Relaxed structures: R-3m Pt3Te4(0001) on Fm-3m KH(100)

6 cells of Pt3Te4(0001) on 5 of KH(100), with [1-210] along [011]; the film is strained by −0.5% and −4.3% in the plane and +4.0% along its normal. The learned potential PET-MAD placed the film on the substrate, for up to three pairs of terminations. DFT then relaxed up to 6 Å on each side of the interface, with the rest of the substrate held and the rest of the film rigid, and the same atoms of each slab alone.

The interface (35 H, 35 K, 18 Pt and 24 Te atoms), relaxed in r2SCAN+rVV10:
112
Lattice="3.9764 0 0 0 19.882 0 0 0 43.2" pbc="T T F"
K 3.976 0 6.599
H 1.983 1.987 6.646
K 3.976 3.976 6.599
H 1.983 5.963 6.646
K 3.976 7.953 6.599
H 1.983 9.94 6.646
K 3.976 11.929 6.599
H 1.983 13.916 6.646
K 3.976 15.906 6.599
H 1.983 17.892 6.646
H 3.975 0.004 9.409
K 1.997 1.996 9.413
H 3.975 3.98 9.409
K 1.997 5.973 9.413
H 3.975 7.957 9.409
K 1.997 9.949 9.413
H 3.975 11.933 9.409
K 1.997 13.925 9.413
H 3.975 15.909 9.409
K 1.997 17.902 9.413
K 0 0 12.22
H 1.988 1.988 12.22
K 0 3.976 12.22
H 1.988 5.965 12.22
K 0 7.953 12.22
H 1.988 9.941 12.22
K 0 11.929 12.22
H 1.988 13.917 12.22
K 0 15.906 12.22
H 1.988 17.894 12.22
H 0 0 15.032
K 1.988 1.988 15.032
H 0 3.976 15.032
K 1.988 5.965 15.032
H 0 7.953 15.032
K 1.988 9.941 15.032
H 0 11.929 15.032
K 1.988 13.917 15.032
H 0 15.906 15.032
K 1.988 17.894 15.032
K 0 0 17.843
H 1.988 1.988 17.843
K 0 3.976 17.843
H 1.988 5.965 17.843
K 0 7.953 17.843
H 1.988 9.941 17.843
K 0 11.929 17.843
H 1.988 13.917 17.843
K 0 15.906 17.843
H 1.988 17.894 17.843
K 1.988 1.962 20.646
H 0 3.977 20.632
K 1.989 5.982 20.625
K 1.989 13.891 20.618
H 0 15.899 20.642
H 0.002 7.959 20.704
K 1.991 9.94 20.693
H 0.002 11.921 20.696
K 1.989 17.903 20.654
H 0.001 19.865 20.688
H 1.993 1.987 23.409
K 0 3.982 23.384
H 1.99 5.955 23.378
H 1.989 13.917 23.357
K 3.975 15.873 23.395
H 1.998 9.956 23.497
H 1.994 17.867 23.458
K 0.007 7.947 23.591
K 0.008 11.947 23.583
K 0.012 19.872 23.596
Te 2.038 0.13 26.832
Te 2.038 6.74 26.826
Te 0.05 10.029 26.822
Te 2.04 13.372 26.804
Te 0.051 16.696 26.836
Te 0.051 3.404 26.87
Pt 2.039 2.359 28.146
Pt 0.05 5.678 28.104
Pt 2.038 8.993 28.11
Pt 0.052 12.305 28.069
Pt 2.039 15.623 28.088
Pt 0.05 18.945 28.105
Pt 0.051 1.288 29.642
Pt 2.039 4.62 29.622
Pt 0.05 7.926 29.614
Pt 2.04 11.251 29.593
Pt 0.051 14.543 29.591
Pt 2.039 17.86 29.604
Te 2.039 0.227 30.904
Te 0.051 3.563 30.897
Te 2.038 6.88 30.897
Te 0.052 10.197 30.874
Te 2.039 13.502 30.878
Te 0.051 16.801 30.877
Te 2.038 2.434 33.605
Te 0.049 5.748 33.605
Te 2.038 9.062 33.605
Te 0.049 12.375 33.605
Te 2.038 15.689 33.605
Te 0.049 19.003 33.605
Pt 0.05 1.363 35.043
Pt 2.039 4.676 35.043
Pt 0.05 7.99 35.043
Pt 2.039 11.304 35.043
Pt 0.05 14.617 35.043
Pt 2.039 17.931 35.043
Te 2.04 0.289 36.51
Te 0.052 3.603 36.51
Te 2.04 6.916 36.51
Te 0.052 10.23 36.51
Te 2.04 13.544 36.51
Te 0.052 16.857 36.51

The strained slab of R-3m Pt3Te4(0001) alone (18 Pt and 24 Te atoms), relaxed in r2SCAN+rVV10:
42
Lattice="3.9764 0 0 0 19.882 0 0 0 23.04" pbc="T T F"
Te 2.041 0.122 6.679
Te 0.053 3.435 6.68
Te 2.041 6.749 6.679
Te 0.053 10.063 6.679
Te 2.041 13.376 6.68
Te 0.053 16.69 6.68
Pt 2.041 2.379 7.952
Pt 0.053 5.693 7.951
Pt 2.041 9.007 7.951
Pt 0.053 12.32 7.952
Pt 2.041 15.634 7.952
Pt 0.053 18.948 7.952
Pt 0.053 1.308 9.462
Pt 2.041 4.622 9.461
Pt 0.053 7.936 9.461
Pt 2.041 11.249 9.461
Pt 0.053 14.563 9.462
Pt 2.041 17.877 9.461
Te 2.041 0.257 10.739
Te 0.053 3.571 10.739
Te 2.041 6.885 10.739
Te 0.053 10.199 10.738
Te 2.041 13.512 10.739
Te 0.053 16.826 10.739
Te 2.038 2.484 13.5
Te 0.05 5.798 13.5
Te 2.038 9.112 13.5
Te 0.05 12.425 13.5
Te 2.038 15.739 13.5
Te 0.05 19.053 13.5
Pt 0.051 1.413 14.938
Pt 2.039 4.726 14.938
Pt 0.051 8.04 14.938
Pt 2.039 11.354 14.938
Pt 0.051 14.668 14.938
Pt 2.039 17.981 14.938
Te 2.04 0.339 16.405
Te 0.052 3.653 16.405
Te 2.04 6.967 16.405
Te 0.052 10.28 16.405
Te 2.04 13.594 16.405
Te 0.052 16.908 16.405

The interface (35 H, 35 K, 18 Pt and 24 Te atoms), relaxed in r2SCAN+rVV10:
112
Lattice="3.9764 0 0 0 19.882 0 0 0 43.2" pbc="T T F"
K 3.976 0 6.637
K 3.976 3.976 6.637
K 3.976 7.953 6.637
K 3.976 11.929 6.637
K 3.976 15.906 6.637
H 1.983 1.987 6.684
H 1.983 5.963 6.684
H 1.983 9.94 6.684
H 1.983 13.916 6.684
H 1.983 17.892 6.684
H 3.975 0.004 9.447
H 3.975 3.98 9.447
H 3.975 7.957 9.447
H 3.975 11.933 9.447
H 3.975 15.909 9.447
K 1.997 1.996 9.451
K 1.997 5.973 9.451
K 1.997 9.949 9.451
K 1.997 13.925 9.451
K 1.997 17.902 9.451
K 0 0 12.258
H 1.988 1.988 12.258
K 0 3.976 12.258
H 1.988 5.965 12.258
K 0 7.953 12.258
H 1.988 9.941 12.258
K 0 11.929 12.258
H 1.988 13.917 12.258
K 0 15.906 12.258
H 1.988 17.894 12.258
H 0 0 15.069
K 1.988 1.988 15.069
H 0 3.976 15.069
K 1.988 5.965 15.069
H 0 7.953 15.069
K 1.988 9.941 15.069
H 0 11.929 15.069
K 1.988 13.917 15.069
H 0 15.906 15.069
K 1.988 17.894 15.069
K 0 0 17.881
H 1.988 1.988 17.881
K 0 3.976 17.881
H 1.988 5.965 17.881
K 0 7.953 17.881
H 1.988 9.941 17.881
K 0 11.929 17.881
H 1.988 13.917 17.881
K 0 15.906 17.881
H 1.988 17.894 17.881
H 0.001 0 20.646
K 1.993 9.946 20.637
K 1.991 2.007 20.665
H 0.003 3.98 20.712
K 1.989 5.961 20.691
H 0.004 7.951 20.671
H 0.005 11.938 20.692
K 1.992 13.924 20.704
H 0.003 15.895 20.718
K 1.988 17.866 20.66
H 2.002 9.942 23.349
H 1.997 1.974 23.437
H 1.996 17.898 23.41
K 0.006 19.869 23.368
H 2.002 5.982 23.479
K 0.014 7.986 23.45
K 0.014 11.908 23.493
H 2.002 13.909 23.508
K 0.013 3.98 23.571
K 0.012 15.9 23.604
Te 2.02 10.179 26.848
Te 0.031 0.231 26.886
Te 2.019 3.564 26.866
Te 0.031 6.841 26.881
Te 0.031 13.482 26.859
Te 2.019 16.811 26.852
Pt 0.031 2.479 28.308
Pt 2.019 5.79 28.331
Pt 0.032 9.104 28.305
Pt 2.019 12.419 28.309
Pt 0.031 15.73 28.3
Pt 2.019 19.044 28.317
Te 2.02 1.406 29.739
Te 0.031 4.714 29.75
Te 2.02 8.043 29.738
Te 0.031 11.344 29.729
Te 2.02 14.661 29.729
Te 0.031 17.961 29.737
Te 0.031 0.287 32.425
Te 2.019 3.601 32.425
Te 0.031 6.915 32.425
Te 2.019 10.228 32.425
Te 0.031 13.542 32.425
Te 2.019 16.856 32.425
Pt 0.034 2.538 33.72
Pt 2.022 5.852 33.72
Pt 0.034 9.165 33.72
Pt 2.022 12.479 33.72
Pt 0.034 15.793 33.72
Pt 2.022 19.106 33.72
Pt 2.023 1.465 35.228
Pt 0.035 4.778 35.228
Pt 2.023 8.092 35.228
Pt 0.035 11.406 35.228
Pt 2.023 14.719 35.228
Pt 0.035 18.033 35.228
Te 0.035 0.403 36.511
Te 2.023 3.717 36.511
Te 0.035 7.03 36.511
Te 2.023 10.344 36.511
Te 0.035 13.658 36.511
Te 2.023 16.971 36.511

The strained slab of R-3m Pt3Te4(0001) alone (18 Pt and 24 Te atoms), relaxed in r2SCAN+rVV10:
42
Lattice="3.9764 0 0 0 19.882 0 0 0 23.04" pbc="T T F"
Te 0.037 0.249 6.701
Te 2.026 3.563 6.701
Te 0.037 6.877 6.701
Te 2.025 10.19 6.701
Te 0.037 13.504 6.702
Te 2.025 16.817 6.701
Pt 0.037 2.491 8.144
Pt 2.025 5.805 8.145
Pt 0.037 9.118 8.145
Pt 2.025 12.432 8.145
Pt 0.037 15.746 8.145
Pt 2.025 19.059 8.145
Te 2.025 1.419 9.567
Te 0.037 4.732 9.567
Te 2.025 8.046 9.567
Te 0.037 11.36 9.568
Te 2.025 14.674 9.567
Te 0.037 17.987 9.567
Te 0.042 0.343 12.316
Te 2.03 3.657 12.316
Te 0.042 6.971 12.316
Te 2.03 10.284 12.316
Te 0.042 13.598 12.316
Te 2.03 16.912 12.316
Pt 0.045 2.594 13.611
Pt 2.033 5.907 13.611
Pt 0.045 9.221 13.611
Pt 2.033 12.535 13.611
Pt 0.045 15.848 13.611
Pt 2.033 19.162 13.611
Pt 2.035 1.52 15.119
Pt 0.047 4.834 15.119
Pt 2.035 8.148 15.119
Pt 0.047 11.461 15.119
Pt 2.035 14.775 15.119
Pt 0.047 18.089 15.119
Te 0.047 0.459 16.402
Te 2.035 3.773 16.402
Te 0.047 7.086 16.402
Te 2.035 10.4 16.402
Te 0.047 13.714 16.402
Te 2.035 17.027 16.402
